Relaxed structures: P63/mmc SrIn2P2(0001) on Fm-3m AgBr(111)

2 cells of SrIn2P2(0001) on 2 of AgBr(111), with [11-20] along [1-10]; the film is strained by −1.2% and −1.2% in the plane and +0.9% along its normal. The learned potential PET-MAD placed the film on the substrate, for up to three pairs of terminations. DFT then relaxed up to 6 Å on each side of the interface, with the rest of the substrate held and the rest of the film rigid, and the same atoms of each slab alone.

The interface (14 Ag, 14 Br, 12 In, 12 P and 6 Sr atoms), relaxed in r2SCAN+rVV10:
58
Lattice="-2.0293 3.5149 0 -6.0879 -3.5149 0 0 0 64" pbc="T T F"
Br -6.34 1.013 7.43
Ag -4.366 -0.189 8.892
Ag -8.034 0.036 9.107
Br -3.979 2.386 10.341
Br -6.092 -1.181 10.931
Ag -2.128 1.11 12.313
Ag -5.976 1.231 12.32
Br -4.059 0 14.003
Br 0 0 14.003
Ag -6.088 -1.172 15.66
Ag -2.029 -1.172 15.66
Br -4.059 -2.343 17.317
Br -2.029 1.172 17.317
Ag -4.059 0 18.974
Ag 0 0 18.974
Br -6.088 -1.172 20.631
Br -2.029 -1.172 20.631
Ag -4.059 -2.343 22.288
Ag -2.029 1.172 22.288
Br -4.059 0 23.945
Br 0 0 23.945
Ag -4.025 2.311 25.576
Ag -6.128 -1.087 25.671
Br -4.067 -2.165 27.178
Br -2.041 1.127 27.302
Ag -3.424 -0.657 29.333
Ag -2.848 2.23 29.557
Br -6.185 -0.767 29.966
In -2.188 -0.827 31.898
In -6.169 -0.801 32.508
P -4.088 0.398 33.313
P -0.182 0.314 33.366
Sr -4.135 -1.973 35.306
Sr -2.146 1.519 35.347
P -6.189 -0.816 37.281
P -2.13 -0.816 37.281
In -6.189 -3.159 38.432
In -4.16 0.356 38.432
In -6.189 -3.165 41.211
In -4.16 0.35 41.211
P -6.189 -0.821 42.363
P -2.13 -0.821 42.363
Sr -4.159 -1.991 44.327
Sr -2.13 1.524 44.327
P -6.188 -3.165 46.293
P -4.159 0.35 46.293
In -6.188 -0.821 47.447
In -2.129 -0.821 47.447
In -6.188 -0.816 50.227
In -2.13 -0.816 50.227
P -6.189 -3.159 51.38
P -4.159 0.356 51.38
Sr -4.16 -1.988 53.384
Sr -2.13 1.527 53.384
P -6.19 -0.817 55.325
P -2.131 -0.817 55.325
In -6.191 -3.159 56.55
In -4.162 0.356 56.55

The strained slab of P63/mmc SrIn2P2(0001) alone (12 In, 12 P and 6 Sr atoms), relaxed in r2SCAN+rVV10:
30
Lattice="-2.0293 3.5149 0 -6.0879 -3.5149 0 0 0 38.4" pbc="T T F"
In -2.291 -0.911 6.729
In -6.125 -0.78 7.826
P -0.215 0.288 8.3
P -4.096 0.39 8.484
Sr -2.165 1.505 10.413
Sr -4.109 -1.96 10.461
P -6.186 -0.816 12.396
P -2.128 -0.816 12.396
In -6.187 -3.16 13.548
In -4.158 0.355 13.548
In -6.186 -3.165 16.327
In -4.157 0.35 16.327
P -6.186 -0.822 17.479
P -2.127 -0.822 17.479
Sr -4.156 -1.991 19.443
Sr -2.127 1.524 19.443
P -6.186 -3.166 21.409
P -4.157 0.349 21.409
In -6.185 -0.822 22.562
In -2.127 -0.822 22.562
In -6.186 -0.817 25.342
In -2.127 -0.817 25.342
P -6.186 -3.16 26.496
P -4.157 0.355 26.496
Sr -4.157 -1.989 28.5
Sr -2.128 1.526 28.5
P -6.187 -0.818 30.44
P -2.128 -0.818 30.44
In -6.189 -3.16 31.666
In -4.159 0.355 31.666

The interface (14 Ag, 14 Br, 12 In, 12 P and 6 Sr atoms), relaxed in r2SCAN+rVV10:
58
Lattice="-2.0293 3.5149 0 -6.0879 -3.5149 0 0 0 61.44" pbc="T T F"
Br -1.493 1.463 6.698
Ag -3.918 2.406 6.894
Br -6.11 1.139 7.073
Ag -4.09 -0.035 8.599
Ag -8.09 0.003 8.755
Br -2.027 -1.169 10.361
Br -6.088 -1.175 10.456
Ag -4.059 -2.343 12.071
Ag -2.029 1.172 12.071
Br -4.059 0 13.728
Br 0 0 13.728
Ag -6.088 -1.172 15.385
Ag -2.029 -1.172 15.385
Br -4.059 -2.343 17.042
Br -2.029 1.172 17.042
Ag -4.059 0 18.699
Ag 0 0 18.699
Br -6.088 -1.172 20.356
Br -2.029 -1.172 20.356
Ag -4.059 -2.343 22.012
Ag -2.029 1.172 22.012
Br -4.039 -0.005 23.667
Br -2.036 3.507 23.653
Ag -6.125 -1.242 25.273
Ag -4.006 2.322 25.368
Br -6.125 1.029 26.868
Br -1.997 1.07 27.041
Ag -4.077 0.052 28.372
In -2.194 -0.564 30.301
In -5.804 -0.564 30.361
P -1.986 1.866 31.233
P -3.951 -1.859 31.763
Sr -6.054 -2.94 33.456
Sr -3.948 0.54 33.559
P -6.002 -0.626 35.471
P -1.943 -0.626 35.471
In -3.971 -1.797 36.623
In -1.942 1.718 36.623
In -3.967 -1.8 39.401
In -1.938 1.715 39.401
P -5.997 -0.629 40.553
P -1.938 -0.629 40.553
Sr -5.999 -2.971 42.517
Sr -3.969 0.544 42.517
P -3.967 -1.801 44.484
P -1.938 1.714 44.484
In -5.997 -0.63 45.637
In -1.938 -0.629 45.637
In -6.002 -0.626 48.417
In -1.943 -0.626 48.417
P -3.972 -1.798 49.571
P -1.943 1.717 49.571
Sr -6 -2.969 51.574
Sr -3.971 0.546 51.574
P -6 -0.626 53.515
P -1.941 -0.626 53.515
In -3.971 -1.796 54.74
In -1.941 1.719 54.74
